Relaxed structures: P42/mnm RuO2(100) on Fd-3m Bi2Sn2O7(110)

6 cells of RuO2(100) on 1 of Bi2Sn2O7(110), with [01-2] along [1-10]; the film is strained by −1.5% and −3.1% in the plane and +2.9% along its normal. The learned potential PET-MAD placed the film on the substrate, for up to three pairs of terminations. DFT then relaxed up to 6 Å on each side of the interface, with the rest of the substrate held and the rest of the film rigid, and the same atoms of each slab alone.

The strained slab of P42/mnm RuO2(100) alone (72 O and 36 Ru atoms), relaxed in r2SCAN+rVV10:
108
Lattice="7.5026 0 0 0 10.6103 0 0 0 26.88" pbc="T T F"
O 2.105 0.735 6.718
O 4.606 2.503 6.718
O 7.107 4.272 6.718
O 2.105 6.04 6.718
O 4.606 7.809 6.718
O 7.107 9.577 6.718
Ru 3.68 1.161 7.676
Ru 6.181 2.93 7.676
Ru 1.179 4.698 7.676
Ru 3.68 6.467 7.676
Ru 6.181 8.235 7.676
Ru 1.179 10.004 7.676
O 5.495 1.248 8.522
O 0.493 3.016 8.522
O 2.994 4.785 8.522
O 5.495 6.553 8.522
O 0.493 8.321 8.522
O 2.994 10.09 8.522
O 0.482 0.378 9.118
O 2.983 2.147 9.118
O 5.484 3.915 9.118
O 0.482 5.683 9.118
O 2.983 7.452 9.118
O 5.484 9.22 9.118
Ru 6.226 0.214 9.983
Ru 1.224 1.983 9.983
Ru 3.725 3.751 9.983
Ru 6.225 5.52 9.983
Ru 1.224 7.288 9.983
Ru 3.725 9.056 9.983
O 4.466 0.049 10.864
O 6.967 1.818 10.864
O 1.965 3.586 10.864
O 4.466 5.354 10.864
O 6.967 7.123 10.864
O 1.965 8.891 10.864
O 1.966 0.936 11.41
O 4.467 2.705 11.41
O 6.968 4.473 11.41
O 1.966 6.241 11.41
O 4.467 8.01 11.41
O 6.968 9.778 11.41
Ru 3.709 1.124 12.298
Ru 6.21 2.893 12.298
Ru 1.208 4.661 12.298
Ru 3.709 6.429 12.298
Ru 6.21 8.198 12.298
Ru 1.208 9.966 12.298
O 5.442 1.32 13.214
O 0.44 3.089 13.214
O 2.941 4.857 13.214
O 5.442 6.626 13.214
O 0.44 8.394 13.214
O 2.941 10.162 13.214
O 0.44 0.441 13.659
O 2.94 2.21 13.659
O 5.441 3.978 13.659
O 0.44 5.746 13.659
O 2.94 7.515 13.659
O 5.441 9.283 13.659
Ru 6.221 0.211 14.589
Ru 1.219 1.98 14.589
Ru 3.72 3.748 14.589
Ru 6.221 5.516 14.589
Ru 1.219 7.285 14.589
Ru 3.72 9.053 14.589
O 4.481 0.02 15.473
O 6.981 1.788 15.473
O 1.98 3.557 15.473
O 4.481 5.325 15.473
O 6.981 7.094 15.473
O 1.98 8.862 15.473
O 1.982 0.907 16.01
O 4.483 2.675 16.01
O 6.984 4.444 16.01
O 1.982 6.212 16.01
O 4.483 7.98 16.01
O 6.984 9.749 16.01
Ru 3.733 1.082 16.902
Ru 6.234 2.85 16.902
Ru 1.232 4.619 16.902
Ru 3.733 6.387 16.902
Ru 6.234 8.156 16.902
Ru 1.232 9.924 16.902
O 5.489 1.251 17.772
O 0.488 3.019 17.772
O 2.989 4.788 17.772
O 5.489 6.556 17.772
O 0.488 8.324 17.772
O 2.989 10.093 17.772
O 0.498 0.351 18.36
O 2.998 2.12 18.36
O 5.499 3.888 18.36
O 0.498 5.657 18.36
O 2.998 7.425 18.36
O 5.499 9.193 18.36
Ru 6.19 0.261 19.211
Ru 1.188 2.029 19.211
Ru 3.689 3.797 19.211
Ru 6.19 5.566 19.211
Ru 1.188 7.334 19.211
Ru 3.689 9.103 19.211
O 7.1 1.621 20.145
O 2.098 3.39 20.145
O 4.599 5.158 20.145
O 7.1 6.927 20.145
O 2.098 8.695 20.145
O 4.599 10.463 20.145
